Relaxed crystal structures

Cs2NiReO6 (P-1), relaxed in r2SCAN+U:
{"group": "P-1", "cell": {"a": 5.503, "b": 7.672, "c": 9.938, "alpha": 91.36, "beta": 90.29, "gamma": 92.19}, "sites": [["Cs", "2i", 0.2383, 0.1609, 0.3096], ["Cs", "2i", 0.2479, 0.4384, 0.8707], ["Ni", "2i", 0.2503, 0.9985, 0.9959], ["Re", "2i", 0.2549, 0.6848, 0.409], ["O", "2i", 0.0011, 0.1541, 0.0301], ["O", "2i", 0.0021, 0.809, 0.3973], ["O", "2i", 0.2537, 0.5378, 0.2732], ["O", "2i", 0.2575, 0.583, 0.5633], ["O", "2i", 0.496, 0.1526, 0.0334], ["O", "2i", 0.4961, 0.1742, 0.6029]]}

Cs3NiO2(O2) (P-1), relaxed in r2SCAN+U:
{"group": "P-1", "cell": {"a": 5.352, "b": 8.484, "c": 10.465, "alpha": 108.48, "beta": 94.49, "gamma": 107.2}, "sites": [["Cs", "2i", 0.0452, 0.123, 0.1928], ["Cs", "2i", 0.309, 0.7499, 0.2848], ["Cs", "2i", 0.3412, 0.6028, 0.9041], ["Ni", "2i", 0.2502, 0.4994, 0.5017], ["O", "2i", 0.028, 0.5437, 0.6246], ["O", "2i", 0.0668, 0.2617, 0.9476], ["O", "2i", 0.2312, 0.2308, 0.8398], ["O", "2i", 0.4679, 0.4583, 0.3752]]}

Cs3NiO2(O2)2 (P-1), relaxed in r2SCAN+U:
{"group": "P-1", "cell": {"a": 5.326, "b": 6.916, "c": 12.859, "alpha": 83.97, "beta": 86.96, "gamma": 86.23}, "sites": [["Cs", "2i", 0.7419, 0.4532, 0.1229], ["Cs", "2i", 0.1932, 0.8701, 0.2498], ["Cs", "2i", 0.2764, 0.2754, 0.4487], ["Ni", "2i", 0.2508, 0.001, -0.0044], ["O", "2i", -0.0044, 0.1762, 0.9732], ["O", "2i", 0.5014, 0.1742, 0.9706], ["O", "2i", 0.7936, 0.0752, 0.3908], ["O", "2i", 0.6808, 0.0907, 0.3002], ["O", "2i", 0.8602, 0.5541, 0.3444], ["O", "2i", 0.6121, 0.5879, 0.3421]]}

Cs3NiO2(O2)2 (P-1), relaxed in r2SCAN+U:
{"group": "P-1", "cell": {"a": 5.349, "b": 6.261, "c": 13.783, "alpha": 95.01, "beta": 96.23, "gamma": 91.03}, "sites": [["Cs", "2i", 0.1988, 0.3219, 0.244], ["Cs", "2i", 0.2783, 0.2342, 0.9364], ["Cs", "2i", 0.289, 0.0686, 0.6189], ["Ni", "2i", 0.2493, 0.5057, 0.4981], ["O", "2i", 0.0046, 0.6746, 0.547], ["O", "2i", 0.121, 0.8206, 0.2511], ["O", "2i", 0.1868, 0.7369, 0.9457], ["O", "2i", 0.3073, 0.8076, 0.195], ["O", "2i", 0.3407, 0.7222, 0.8754], ["O", "2i", 0.4887, 0.3285, 0.4502]]}
